Relaxed point defects in LiTi2Cu3O6 (C2/m)

Each is one defect in a periodic cell, named by the atoms that it adds and removes. Nearby atoms may have rearranged, and its site needn't be the most stable one. Unless it was free, the lattice is the bulk crystal's, which may come from another functional.

Ti in place of one O atom (Cu24Li8O47Ti17, charge +6), loosely relaxed in r2SCAN:
96
Lattice="10.3663 0 -0.0067 -1.7298 8.9537 5.7123 -1.7298 -8.9537 5.7123" pbc="T T T"
Li 5.11 0.004 0.078
O 9.849 1.117 0.944
O 4.091 -1.614 1.028
O 7.014 -0.018 1.025
O 9.211 -1.671 1.203
Ti 0.271 -0.568 1.167
Cu 4.25 -1.502 2.849
Cu -0.691 1.399 2.784
Cu 4.363 1.542 2.779
Cu 1.845 2.747 2.801
Cu 4.323 -4.554 2.92
Cu -0.84 -4.477 2.881
Cu 6.882 -3.004 2.942
Cu 1.673 -2.603 2.941
Cu 6.945 -0.025 2.852
Cu 6.972 2.97 2.855
Cu -0.839 4.481 2.875
Cu 4.3 4.502 2.924
Cu 9.162 -1.722 3.042
Cu 2.324 0.18 3.048
O 1.939 -5.853 4.597
O -0.762 1.617 4.597
O 4.418 1.576 4.606
O 1.855 2.769 4.627
O 7.104 -6.287 4.697
O -0.953 -4.474 4.707
O 4.267 -4.477 4.742
O 1.795 -2.864 4.73
O 4.402 -1.59 4.671
O 1.551 -0.067 4.706
O 6.836 -0.043 4.669
O 6.999 2.941 4.669
O 4.15 4.483 4.744
O -0.904 4.59 4.692
O 1.694 5.879 4.713
O 6.9 6.046 4.719
O 4.183 7.312 4.736
O 7.012 -2.921 4.76
O -0.844 -1.623 4.818
Ti 1.053 -7.186 5.417
Li 0.928 4.248 5.535
Ti 0.97 7.34 5.483
Ti 5.918 -7.522 5.58
Ti 6.079 1.461 5.633
Ti -1.686 2.898 5.644
Ti 8.512 5.839 5.638
Ti 5.797 7.438 5.621
Ti -1.614 -5.907 5.665
Li 6.101 -4.47 5.743
Li 0.915 -4.372 5.731
Ti 3.477 -2.926 5.696
Li -1.709 -0.023 5.716
Ti 0.896 1.445 5.736
Ti 3.495 2.883 5.721
Ti 0.864 -1.504 5.826
Ti 6.063 -1.505 5.758
Li 3.478 -0.038 5.785
Li 6.013 4.407 5.752
Ti 3.564 -5.837 5.887
Ti -1.74 -2.963 5.873
Ti 3.425 5.805 5.905
O 7.786 1.576 6.648
O 2.523 -7.348 6.675
O 0.044 -6.163 6.694
O 5.317 0.017 6.699
O 2.559 1.529 6.742
O 5.147 2.827 6.733
O -0.021 2.904 6.674
O 5.252 -6.116 6.753
O 7.929 -4.619 6.781
O 2.741 -4.446 6.821
O -0.031 -2.95 6.806
O 5.121 -2.865 6.773
O 2.554 -1.591 6.797
O 0.101 0.01 6.792
O 2.641 4.361 6.806
O 7.963 4.508 6.771
O 5.051 6.043 6.826
O 7.692 -1.644 6.897
O -0.292 6.721 6.895
Cu -2.327 1.672 8.435
Cu 4.884 -0.105 8.453
Cu 0.132 3.016 8.484
Cu 0 -3.039 8.609
Cu 5.153 -2.926 8.593
Cu 2.52 -1.576 8.616
Cu -0.086 -0.002 8.605
Cu 2.591 1.515 8.567
Cu 5.239 2.809 8.566
Cu 7.688 -1.402 8.733
Li 6.634 0.475 10.187
O -2.366 1.704 10.249
O 4.872 -0.113 10.289
O 2.611 1.595 10.394
O -0.187 0.005 10.45
O -2.749 -1.192 10.65

Ti in place of one O atom (Cu24Li8O47Ti17, charge -2), loosely relaxed in r2SCAN:
96
Lattice="10.3663 0 -0.0067 -1.7298 8.9537 5.7123 -1.7298 -8.9537 5.7123" pbc="T T T"
O 9.393 -1.569 1.037
O 9.408 1.589 1.035
O 6.863 0.022 1.061
Ti 3.895 0.05 1.27
Cu 1.63 -0.081 2.524
Cu 1.768 -2.744 2.8
Cu -0.708 -1.362 2.837
Cu -0.664 1.357 2.833
Cu 1.859 2.518 2.763
Cu 6.811 -2.96 2.871
Cu 4.4 -1.857 2.944
Cu 6.355 -0.023 2.869
Cu 6.87 3.079 2.87
Cu 3.703 0.398 3.564
O 1.826 -5.833 4.562
O -1.033 -4.464 4.633
O 1.804 -2.808 4.637
O 1.521 0.012 4.591
O 1.839 2.794 4.607
O -1.039 4.498 4.627
O 1.804 5.912 4.579
O 4.373 -7.245 4.652
O 6.916 -6.05 4.703
O 4.269 -4.359 4.655
O 6.942 -2.845 4.693
O -0.828 -1.531 4.659
O 6.749 0.016 4.718
O -0.823 1.567 4.654
O 6.946 2.885 4.685
O 4.254 4.389 4.652
O 6.894 6.069 4.706
O 4.404 -1.501 4.799
O 4.415 1.539 4.842
Ti 0.817 -7.185 5.497
Ti 0.779 7.246 5.549
Ti 8.657 -2.945 5.629
Ti -1.701 2.968 5.647
Li 0.859 4.388 5.635
Ti 3.432 -5.852 5.707
Ti 8.558 -5.929 5.726
Li 6.037 -4.427 5.715
Li 0.868 -4.345 5.694
Ti 3.466 -2.913 5.665
Ti 0.87 -1.411 5.693
Li 8.623 0.015 5.689
Ti 0.871 1.441 5.679
Ti 3.462 2.937 5.677
Li 6.034 4.458 5.742
Ti 3.447 5.867 5.65
Ti 8.533 5.951 5.705
Ti 5.977 -7.432 5.823
Ti 6.08 -1.466 5.817
Ti 6.082 1.52 5.775
Ti 5.971 7.484 5.819
Li 3.54 0.018 6.168
O 2.525 -7.092 6.727
O -0.097 -5.989 6.678
O 2.697 -4.367 6.734
O 7.868 -4.434 6.721
O -0.069 -2.881 6.682
O 2.517 -1.532 6.741
O -0.055 2.928 6.665
O 2.68 4.413 6.718
O 7.868 4.462 6.725
O -0.113 6 6.69
O 5.12 -5.966 6.76
O 5.135 -2.883 6.79
O 7.777 -1.573 6.764
O 0.117 0.019 6.809
O 2.509 1.573 6.755
O 7.784 1.601 6.754
O 5.145 2.928 6.787
O 5.098 6.014 6.755
O 2.527 7.129 6.75
O 5.371 0.018 6.872
Cu 7.672 -4.403 8.522
Cu -0.043 -2.906 8.492
Cu 2.611 -1.685 8.542
Cu -0.02 3.016 8.474
Cu 7.726 4.438 8.532
Cu 2.632 4.495 8.547
Cu 2.683 -4.431 8.555
Cu 5.128 -3.006 8.601
Cu -2.529 -1.469 8.595
Cu -0.163 0.012 8.64
Cu -2.529 1.5 8.585
Cu 2.622 1.728 8.55
Cu 5.153 2.997 8.6
Cu 5.161 0.025 8.659
O 2.626 -1.656 10.36
O -2.661 -1.49 10.427
Li 1.872 0.03 10.393
O 4.938 0.016 10.444
O -2.648 1.526 10.414
O -0.112 0.012 10.566
Li 6.745 0.025 11.312

Ti in place of one O atom (Cu24Li8O47Ti17, charge -4), loosely relaxed in r2SCAN:
96
Lattice="10.3663 0 -0.0067 -1.7298 8.9537 5.7123 -1.7298 -8.9537 5.7123" pbc="T T T"
O 9.447 -1.62 1.1
Ti 3.343 0.008 1.138
O 6.957 0.006 1.089
O 9.455 1.619 1.101
Cu 1.948 -2.568 2.746
Cu 1.974 2.51 2.728
Cu 4.324 -4.274 2.85
Cu -0.382 -1.272 2.849
Cu -0.367 1.255 2.848
Cu 6.681 -2.934 2.878
Cu 1.802 -0.026 2.917
Cu 6.322 0 2.863
Cu 6.703 2.957 2.879
Cu 4.352 4.306 2.853
Cu 4.095 -1.287 3.075
Cu 4.057 1.157 3.136
O 1.843 -5.644 4.51
O 1.831 5.659 4.512
O -1.052 -4.456 4.616
O -1.056 4.456 4.613
O 4.287 -4.376 4.673
O 1.834 -2.806 4.673
O 6.902 -2.849 4.684
O -0.787 -1.523 4.663
O 6.697 0.004 4.729
O -0.788 1.523 4.659
O 1.839 2.8 4.659
O 6.9 2.851 4.686
O 4.279 4.382 4.673
O 6.912 -6.024 4.756
O 1.663 -0.002 4.84
O 6.896 6.025 4.754
O 4.37 -1.554 4.918
O 4.374 1.56 4.932
Ti 0.76 -7.112 5.176
Ti 0.749 7.106 5.213
Ti 8.64 -2.918 5.542
Ti 8.641 2.919 5.54
Ti 3.453 -5.928 5.593
Ti 3.443 5.937 5.599
Li 6.025 -4.438 5.744
Li 0.876 -4.348 5.69
Li 8.627 -0.001 5.705
Li 0.868 4.346 5.678
Li 6.018 4.442 5.747
Ti 8.566 -5.909 5.81
Ti 3.45 -2.984 5.756
Ti 0.885 -1.471 5.76
Ti 6.032 -1.482 5.823
Ti 0.885 1.472 5.752
Ti 6.036 1.49 5.836
Ti 3.445 2.993 5.751
Ti 8.55 5.907 5.803
Ti 6.056 -7.428 5.863
Li 3.451 0.002 5.894
Ti 6.048 7.436 5.861
O 2.502 -7.355 6.327
O 2.49 7.346 6.369
O -0.029 -6.005 6.57
O -0.048 5.998 6.584
O 7.874 -4.392 6.725
O -0.085 -2.929 6.665
O 7.779 -1.573 6.724
O 7.783 1.572 6.723
O -0.083 2.931 6.66
O 7.87 4.39 6.726
O 2.689 4.517 6.749
O 5.077 -6.028 6.776
O 2.702 -4.515 6.752
O 5.157 -2.944 6.842
O 2.51 -1.599 6.821
O 0.09 0.003 6.814
O 2.503 1.608 6.819
O 5.154 2.951 6.845
O 5.07 6.036 6.775
O 5.343 0 6.91
Cu -0.059 -3.106 8.449
Cu -0.052 3.115 8.446
Cu 7.68 -4.365 8.521
Cu 7.757 -1.567 8.539
Cu 7.768 1.567 8.539
Cu 7.694 4.365 8.524
Cu 2.707 -1.549 8.594
Cu -0.286 0.009 8.604
Cu 2.711 1.556 8.589
Cu 5.158 -3.024 8.651
Cu 5.127 0.001 8.704
Cu 5.168 3.018 8.654
O -2.78 -1.574 10.357
O 2.73 -1.604 10.379
O -2.778 1.567 10.358
O 2.752 1.622 10.372
O -0.52 -0.007 10.469
O 5.028 0 10.512
Li 2.056 0.016 11.072
Li 6.808 0 11.338

Ti in place of one O atom (Cu24Li8O47Ti17, charge +3, atomic moments summing to 0.9 μB), loosely relaxed in r2SCAN:
96
Lattice="10.3663 0 -0.0067 -1.7298 8.9537 5.7123 -1.7298 -8.9537 5.7123" pbc="T T T"
Li 10.335 -0.009 0.035
Ti 5.142 0.057 0.457
O 9.393 -1.58 1.04
O 4.262 -1.551 1.07
O 1.854 -0.021 1.079
O 6.996 0.007 1.061
O 9.414 1.579 1.057
Cu 4.376 1.422 2.618
Cu -0.878 -4.47 2.898
Cu 4.313 -4.486 2.859
Cu 1.682 -2.946 2.896
Cu 6.919 -2.928 2.852
Cu 9.485 -1.513 2.869
Cu 4.312 -1.25 2.904
Cu 1.811 0.048 2.927
Cu 6.773 0.046 2.89
Cu -0.843 1.511 2.896
Cu 1.74 2.902 2.917
Cu 6.836 2.91 2.851
Cu 4.326 4.394 2.859
Cu 9.475 4.494 2.896
O 4.378 1.623 4.615
O -0.812 -7.381 4.721
O 6.955 -6.05 4.68
O -1 -4.491 4.716
O 4.189 -4.495 4.672
O 1.759 -2.885 4.715
O 6.962 -2.867 4.682
O -0.807 -1.57 4.705
O 4.346 -1.568 4.708
O 6.772 0.001 4.71
O -0.791 1.582 4.726
O 1.746 2.882 4.738
O 6.962 2.881 4.68
O -1.003 4.498 4.727
O 4.199 4.496 4.672
O 6.971 6.031 4.679
O 1.775 6.082 4.703
O 1.785 -6.128 4.805
O 1.597 0.016 4.764
Ti 3.461 2.91 5.622
Ti 6.093 7.393 5.634
Ti 6.116 -7.419 5.708
Li 6.043 -4.433 5.733
Ti 3.44 -2.914 5.685
Ti 8.637 -2.935 5.694
Ti 6.046 -1.488 5.749
Li 8.615 0.011 5.699
Ti 6.03 1.494 5.73
Ti 8.629 2.939 5.673
Li 0.852 4.447 5.744
Ti 0.771 7.42 5.667
Ti 0.739 -7.442 5.796
Ti 3.454 -5.857 5.751
Ti 8.61 -5.887 5.784
Li 0.854 -4.449 5.755
Ti 0.856 -1.47 5.77
Li 3.44 -0.003 5.787
Li 6.038 4.436 5.757
Ti -1.745 5.903 5.845
Ti 3.44 5.862 5.752
Ti 0.856 1.501 5.861
O 5.123 -6.072 6.728
O 5.112 -2.907 6.741
O 5.093 2.894 6.738
O 5.111 6.089 6.73
O -0.085 -6.053 6.809
O 2.684 -4.484 6.763
O 7.871 -4.466 6.783
O -0.094 -2.877 6.771
O 2.532 -1.629 6.8
O 7.701 -1.588 6.77
O 0.105 -0.006 6.847
O 5.272 0.009 6.759
O 2.556 1.638 6.81
O 7.687 1.608 6.769
O -0.105 2.878 6.829
O 2.692 4.503 6.76
O 7.865 4.466 6.785
O -0.05 6.077 6.781
Cu 5.203 -3.003 8.562
Cu -0.036 -2.926 8.592
Cu 2.808 -1.907 8.603
Cu 7.742 -1.519 8.593
Cu -0.519 0.027 8.608
Cu 5.132 0.007 8.573
Cu 7.746 1.542 8.595
Cu 2.762 1.87 8.637
Cu 5.167 2.984 8.561
Cu -0.031 2.897 8.669
Li 1.67 -0.043 9.434
O -2.57 -1.562 10.425
O 2.566 -1.464 10.434
O 5.031 0.007 10.392
O 0.018 0.019 10.492
O 2.515 1.431 10.488

Ti in place of one O atom (Cu24Li8O47Ti17, charge +1, atomic moments summing to 0.9 μB), loosely relaxed in r2SCAN:
96
Lattice="10.3663 0 -0.0067 -1.7298 8.9537 5.7123 -1.7298 -8.9537 5.7123" pbc="T T T"
Li -0.001 0 0.012
Ti 5.093 0.147 0.414
O 9.388 -1.585 1.038
O 4.229 -1.553 1.067
O 1.805 -0.054 1.07
O 7.001 0.025 1.069
O 9.467 1.568 1.057
Cu 4.336 1.435 2.655
Cu -0.855 -4.464 2.877
Cu 4.308 -4.501 2.872
Cu 1.67 -3 2.878
Cu 6.915 -2.916 2.856
Cu 9.472 -1.526 2.87
Cu 4.312 -1.18 2.9
Cu 1.822 0.065 2.915
Cu 6.737 0.061 2.892
Cu -0.82 1.51 2.897
Cu 1.757 2.911 2.918
Cu 6.831 2.919 2.864
Cu 4.314 4.406 2.877
Cu 9.483 4.477 2.865
O -0.772 -7.373 4.717
O 6.973 -6.068 4.689
O -0.981 -4.47 4.695
O 4.181 -4.523 4.679
O 1.756 -2.891 4.696
O 6.966 -2.872 4.683
O -0.809 -1.581 4.706
O 4.353 -1.583 4.701
O 6.761 0.009 4.716
O -0.798 1.581 4.728
O 4.374 1.622 4.65
O 1.746 2.884 4.74
O 6.947 2.879 4.692
O -1.019 4.481 4.697
O 4.19 4.505 4.692
O 6.943 6.047 4.675
O 1.769 6.068 4.702
O -0.848 7.372 4.704
O 1.772 -6.089 4.793
O 1.603 0.019 4.752
Ti 3.46 -3.009 5.647
Ti 3.463 2.928 5.64
Ti 6.064 7.431 5.637
Ti -1.69 -5.95 5.701
Li 0.863 -4.457 5.744
Li 6.045 -4.468 5.718
Ti -1.733 -2.964 5.74
Ti 6.027 -1.505 5.731
Li 8.612 -0.002 5.689
Ti 8.62 2.951 5.683
Li 0.841 4.452 5.729
Ti 0.785 7.434 5.71
Ti 6.12 -7.416 5.783
Ti 0.872 -1.482 5.754
Li 3.434 -0.022 5.788
Ti 6.012 1.494 5.752
Li 6.028 4.458 5.759
Ti -1.751 5.933 5.796
Ti 3.418 5.906 5.768
Ti 0.857 -7.436 5.913
Ti 3.405 -5.968 5.857
Ti 0.852 1.492 5.859
O 5.176 -6.046 6.747
O 5.119 -2.915 6.739
O 5.099 6.106 6.737
O -0.08 -6.01 6.818
O 2.678 -4.457 6.785
O 7.901 -4.486 6.756
O -0.079 -2.878 6.773
O 2.532 -1.647 6.769
O 7.695 -1.587 6.766
O 0.1 -0.009 6.836
O 5.263 0.001 6.767
O 2.548 1.633 6.811
O 7.688 1.603 6.773
O -0.105 2.883 6.822
O 5.097 2.913 6.761
O 2.688 4.507 6.767
O 7.862 4.475 6.762
O -0.068 6.039 6.764
Cu 5.182 -2.998 8.56
Cu -0.029 -2.941 8.594
Cu 2.779 -1.89 8.576
Cu 7.74 -1.521 8.588
Cu -0.513 0.011 8.598
Cu 5.131 0.017 8.583
Cu -2.595 1.542 8.608
Cu 2.795 1.855 8.629
Cu 5.174 2.981 8.58
Cu -0.052 2.951 8.669
Li 1.672 -0.026 9.435
O 2.562 -1.469 10.409
O 5.037 0.012 10.402
O 0.004 0.017 10.469
O 2.54 1.456 10.469

Ti in place of one O atom (Cu24Li8O47Ti17, charge -3, atomic moments summing to 0.8 μB), loosely relaxed in r2SCAN:
96
Lattice="10.3663 0 -0.0067 -1.7298 8.9537 5.7123 -1.7298 -8.9537 5.7123" pbc="T T T"
O 9.45 -1.603 1.087
Ti 3.314 0.021 1.142
O 6.969 0.006 1.084
O 9.456 1.609 1.097
Cu 1.955 2.521 2.749
Cu 1.931 -2.582 2.759
Cu -0.419 -1.285 2.849
Cu 4.321 -4.298 2.853
Cu 6.699 -2.936 2.878
Cu 1.792 -0.027 2.939
Cu 6.361 -0.009 2.86
Cu -0.393 1.257 2.851
Cu 6.719 2.964 2.876
Cu 4.353 4.322 2.858
Cu 4.099 -1.29 3.052
Cu 4.084 1.145 3.118
O 1.843 -5.668 4.516
O 1.833 5.669 4.512
O -1.052 -4.463 4.622
O -1.042 4.468 4.624
O 4.279 -4.389 4.676
O 6.903 -2.854 4.684
O 1.83 -2.806 4.676
O -0.781 -1.529 4.665
O 6.696 0.003 4.722
O -0.779 1.53 4.665
O 1.841 2.798 4.667
O 6.908 2.86 4.683
O 4.269 4.391 4.679
O 6.912 -6.025 4.752
O 6.902 6.03 4.753
O 4.37 -1.562 4.896
O 1.648 -0.007 4.854
O 4.373 1.569 4.912
Ti 0.749 -7.116 5.205
Ti 0.748 7.092 5.192
Ti 8.641 -2.922 5.538
Ti 8.646 2.926 5.543
Ti 3.448 -5.931 5.617
Ti 3.459 5.934 5.617
Li 0.874 -4.353 5.688
Li 6.023 -4.439 5.743
Ti 3.457 -2.985 5.749
Li 8.63 0 5.702
Li 0.873 4.345 5.682
Li 6.024 4.445 5.748
Ti 8.553 -5.907 5.819
Ti 0.888 -1.482 5.775
Ti 6.028 -1.482 5.815
Ti 0.889 1.481 5.761
Ti 6.04 1.49 5.816
Ti 3.456 2.99 5.763
Ti 8.552 5.914 5.806
Ti 6.05 7.447 5.845
Ti 6.056 -7.424 5.854
Li 3.45 0 5.882
O 2.501 -7.361 6.364
O 2.46 7.338 6.376
O -0.038 -6.022 6.593
O -0.041 6.031 6.594
O 7.872 -4.394 6.73
O -0.085 -2.939 6.663
O 7.776 -1.575 6.711
O 7.781 1.576 6.719
O -0.078 2.931 6.667
O 7.879 4.4 6.729
O 5.083 -6.03 6.773
O 2.701 -4.516 6.756
O 5.149 -2.937 6.84
O 2.518 -1.607 6.822
O 0.09 -0.004 6.82
O 2.511 1.606 6.82
O 5.159 2.947 6.838
O 2.691 4.517 6.752
O 5.07 6.049 6.777
O 5.339 0.003 6.893
Cu -0.049 -3.118 8.445
Cu -0.03 3.163 8.446
Cu 7.686 -4.366 8.528
Cu 7.736 -1.566 8.523
Cu 7.734 1.564 8.53
Cu 7.694 4.379 8.527
Cu 5.162 -3.015 8.649
Cu 2.699 -1.561 8.598
Cu -0.28 -0.05 8.601
Cu 2.72 1.583 8.593
Cu 5.169 3.017 8.649
Cu 5.133 0.004 8.688
O -2.778 -1.575 10.34
O -2.769 1.574 10.347
O 2.719 -1.602 10.387
O -0.491 -0.002 10.45
O 2.739 1.624 10.38
O 5.023 0.004 10.497
Li 2.037 0.022 11.089
Li 6.804 0.003 11.311

Ti in place of one Li atom (Cu24Li7O48Ti17, charge +2, atomic moments summing to 0.9 μB), loosely relaxed in r2SCAN:
96
Lattice="10.3663 0 -0.0067 -1.7298 8.9537 5.7123 -1.7298 -8.9537 5.7123" pbc="T T T"
O 4.263 -1.572 1.022
O 9.505 -1.499 1.001
O 1.751 0.01 1.027
O 7.063 -0.002 1.021
O 9.509 1.509 1.016
O 4.265 1.569 1.022
Cu 1.711 -2.939 2.848
Cu -0.839 -1.477 2.849
Cu 4.316 -1.485 2.846
Cu 6.958 -0.001 2.845
Cu 4.313 1.487 2.847
Cu 1.722 2.943 2.849
Cu 6.911 -2.979 2.851
Cu 1.712 0.005 2.864
Cu -0.847 1.488 2.86
Cu 6.926 2.973 2.855
O 1.777 -6.056 4.672
O 6.978 -6.073 4.679
O -0.975 -4.492 4.669
O 4.198 -4.487 4.666
O 1.785 -2.88 4.675
O 6.966 -2.896 4.672
O -0.808 -1.584 4.669
O 4.376 -1.584 4.668
O 1.601 -0.004 4.68
O 6.792 -0.005 4.661
O -0.817 1.586 4.679
O 4.371 1.584 4.669
O 1.79 2.881 4.677
O 6.974 2.894 4.678
O -0.972 4.475 4.669
O 4.194 4.477 4.667
O 1.767 6.058 4.666
O 6.967 6.066 4.68
Ti 0.939 -7.418 5.704
Ti 5.99 -7.43 5.684
Ti -1.73 -5.868 5.727
Ti 3.468 -5.92 5.721
Li 0.863 -4.449 5.715
Li 6.049 -4.45 5.696
Ti 3.453 -2.961 5.686
Ti 8.637 -2.922 5.676
Ti 0.871 -1.488 5.738
Ti 6.038 -1.49 5.707
Li -1.729 -0.002 5.708
Li 3.455 -0.001 5.703
Ti 0.871 1.487 5.702
Ti 6.039 1.486 5.673
Ti -1.728 2.92 5.728
Ti 3.456 2.957 5.719
Li 0.859 4.448 5.719
Li 6.045 4.447 5.692
Ti 3.441 5.918 5.689
Ti 8.639 5.865 5.682
Ti 0.92 7.426 5.723
Ti 5.97 7.417 5.706
O -0.057 -6.068 6.728
O 5.142 -6.062 6.741
O 2.715 -4.48 6.742
O 7.882 -4.478 6.739
O -0.066 -2.896 6.729
O 5.119 -2.885 6.731
O 2.539 -1.587 6.739
O 7.726 -1.59 6.729
O 0.116 0.002 6.749
O 5.308 0.001 6.729
O 2.533 1.581 6.74
O 7.718 1.582 6.739
O -0.058 2.892 6.736
O 5.123 2.878 6.732
O 2.711 4.484 6.742
O 7.883 4.488 6.74
O -0.069 6.069 6.729
O 5.132 6.054 6.737
Cu 7.758 -1.494 8.548
Cu 5.194 -0.009 8.545
Cu -2.591 -4.477 8.563
Cu 2.59 -4.478 8.56
Cu -0.02 -2.979 8.553
Cu 5.186 -2.945 8.559
Cu 2.599 -1.489 8.561
Cu -0.049 0 8.565
Cu 2.594 1.482 8.562
Cu 7.752 1.479 8.559
Cu 5.197 2.937 8.56
Cu -0.004 2.975 8.558
Cu -2.592 4.475 8.564
Cu 2.591 4.476 8.56
O 2.645 -1.571 10.387
O -2.598 -1.513 10.391
O -0.153 0 10.389
O 5.158 -0.013 10.381
O -2.595 1.496 10.407
O 2.646 1.569 10.387
Ti -3.458 -0.001 11.419
Li 1.724 -0.001 11.416

Ti in place of one Cu atom (Cu23Li8O48Ti17, charge +3), loosely relaxed in r2SCAN:
96
Lattice="10.3663 0 -0.0067 -1.7298 8.9537 5.7123 -1.7298 -8.9537 5.7123" pbc="T T T"
O 4.267 -1.559 1.038
O 1.837 0.011 1.028
O 4.238 1.594 1.025
O 9.467 -1.568 1.054
O 7.1 0.027 1.093
O 9.481 1.601 1.3
Cu 1.735 -2.984 2.844
Cu 1.697 0.008 2.827
Ti 9.437 0.718 2.843
Cu 1.838 3.007 2.841
Cu 6.898 -2.981 2.863
Cu -0.845 -1.814 2.857
Cu 4.325 -1.516 2.854
Cu 6.886 0.005 2.878
Cu 4.317 1.57 2.851
Cu 6.814 2.984 2.86
O -0.839 1.591 4.392
O 1.795 -6.073 4.641
O 1.55 0.018 4.619
O -0.847 -7.355 4.695
O 6.989 -6.084 4.748
O -0.982 -4.48 4.678
O 4.176 -4.481 4.67
O 1.774 -2.861 4.664
O 6.963 -2.887 4.681
O -0.827 -1.568 4.654
O 4.375 -1.561 4.669
O 6.798 0.005 4.679
O 4.401 1.595 4.677
O 1.806 2.887 4.664
O 6.953 2.892 4.676
O -1 4.497 4.667
O 4.222 4.504 4.677
O 1.799 6.081 4.685
O 6.969 6.086 4.684
Ti 0.868 -7.451 5.639
Ti 5.967 -7.439 5.634
Li 3.425 -8.946 5.712
Ti -1.669 -5.903 5.729
Li 0.866 -4.451 5.688
Li 6.046 -4.478 5.74
Ti 3.459 -2.973 5.662
Ti 8.61 -2.95 5.735
Ti 0.875 -1.495 5.747
Ti 6.032 -1.497 5.712
Li 3.484 0.006 5.7
Ti 3.49 3.022 5.651
Ti 8.58 3.049 5.702
Li 0.863 4.476 5.678
Li 6.042 4.503 5.728
Ti -1.699 6.007 5.666
Ti 3.447 5.984 5.737
Ti 0.878 7.462 5.729
Ti 6.035 7.455 5.686
Ti 3.418 -5.931 5.774
Li -1.764 -0.021 5.828
Ti 0.942 1.511 5.758
Ti 6.039 1.499 5.768
O -0.04 -6.056 6.738
O 5.106 -6.072 6.749
O 2.689 -4.45 6.74
O -0.064 -2.868 6.735
O 5.107 -2.876 6.735
O 2.524 -1.561 6.731
O 7.718 -1.571 6.741
O 0.09 0.031 6.703
O 2.536 1.571 6.729
O 7.755 1.594 6.721
O -0.079 2.864 6.663
O 2.736 4.477 6.743
O 7.891 4.474 6.736
O -0.058 6.066 6.737
O 7.907 -4.454 6.75
O 5.322 0 6.766
O 5.117 2.881 6.773
O 5.132 6.095 6.755
Cu -0.036 0.02 8.538
Cu -0.008 2.91 8.514
Cu 2.587 -4.458 8.564
Cu -2.594 -4.339 8.568
Cu 0 -2.935 8.569
Cu 5.175 -2.932 8.563
Cu -2.592 -1.502 8.57
Cu 2.591 -1.489 8.565
Cu 5.213 0.02 8.595
Cu -2.594 1.507 8.568
Cu 2.587 1.502 8.561
Cu 5.188 2.915 8.611
Cu -2.593 4.435 8.567
Cu 2.591 4.471 8.563
O -2.536 -1.568 10.392
O 2.658 -1.557 10.401
O -0.145 -0.003 10.367
O 5.089 0.027 10.429
O 2.639 1.57 10.393
Li -3.424 -0.014 11.323

Ti in place of one Cu atom (Cu23Li8O48Ti17, charge +2, atomic moments summing to 0.9 μB), relaxed in r2SCAN:
96
Lattice="10.3663 0 -0.0067 -1.7298 8.9537 5.7123 -1.7298 -8.9537 5.7123" pbc="T T T"
O 4.278 -1.561 1.039
O 1.864 0.013 1.021
O 4.252 1.583 1.022
O 9.481 -1.582 1.054
O 7.165 0.053 1.129
O 9.472 1.635 1.175
Cu 1.722 -0.027 2.838
Ti 9.079 0.884 2.809
Cu 1.845 3.02 2.83
Cu 1.737 -2.971 2.853
Cu 6.885 -2.97 2.867
Cu -0.765 -1.71 2.863
Cu 4.324 -1.499 2.86
Cu 6.646 -0.049 2.874
Cu 4.311 1.524 2.852
Cu 6.848 2.932 2.85
O -0.834 1.576 4.483
O 1.807 -6.074 4.64
O -0.835 -7.356 4.692
O 6.99 -6.054 4.711
O -0.985 -4.478 4.672
O 4.191 -4.483 4.673
O 1.778 -2.875 4.676
O 6.958 -2.881 4.687
O -0.809 -1.571 4.667
O 4.38 -1.57 4.682
O 1.598 -0.008 4.652
O 6.775 0.002 4.687
O 4.389 1.595 4.68
O 1.801 2.902 4.651
O 6.953 2.885 4.67
O -0.996 4.489 4.661
O 4.216 4.501 4.676
O 1.804 6.082 4.684
O 6.97 6.087 4.692
Ti 0.868 -7.458 5.64
Ti 6.006 -7.428 5.603
Li 0.871 -4.457 5.684
Li 6.05 -4.474 5.731
Ti 3.46 -2.978 5.65
Ti 8.632 -2.955 5.688
Li 3.464 0.002 5.702
Ti 0.917 1.498 5.679
Ti 3.475 3.005 5.669
Ti 8.607 3.023 5.689
Li 0.869 4.475 5.694
Li 6.045 4.491 5.718
Ti -1.698 5.99 5.69
Ti 3.446 5.978 5.722
Ti 0.878 7.47 5.739
Ti 6.05 7.453 5.714
Ti -1.678 -5.919 5.756
Ti 3.425 -5.947 5.771
Ti 0.887 -1.485 5.773
Ti 6.043 -1.502 5.753
Li -1.739 -0.016 5.832
Ti 6.043 1.496 5.761
O 5.119 -6.074 6.736
O -0.024 -6.043 6.726
O 2.703 -4.464 6.742
O 7.912 -4.45 6.745
O -0.066 -2.874 6.74
O 5.11 -2.886 6.745
O 2.538 -1.578 6.75
O 7.727 -1.575 6.743
O 0.105 0.032 6.716
O 2.515 1.591 6.718
O 7.743 1.588 6.726
O -0.076 2.857 6.669
O 2.729 4.485 6.744
O 7.901 4.463 6.731
O -0.049 6.054 6.742
O 5.31 0.006 6.772
O 5.117 2.893 6.755
O 5.134 6.095 6.758
Cu -0.014 0.015 8.544
Cu 2.573 1.514 8.55
Cu -0.002 2.905 8.515
Cu 2.579 -4.455 8.563
Cu -2.592 -4.345 8.562
Cu -0.001 -2.939 8.57
Cu 5.178 -2.927 8.573
Cu -2.58 -1.521 8.574
Cu 2.601 -1.49 8.581
Cu 5.201 0.013 8.596
Cu -2.592 1.519 8.569
Cu 5.188 2.948 8.587
Cu -2.59 4.441 8.562
Cu 2.601 4.466 8.565
O -2.527 -1.581 10.399
O 2.671 -1.545 10.417
O -0.13 -0.007 10.368
O 5.097 0.017 10.425
O 2.648 1.569 10.383
Li -3.424 -0.01 11.359
Li 1.709 0.009 11.408
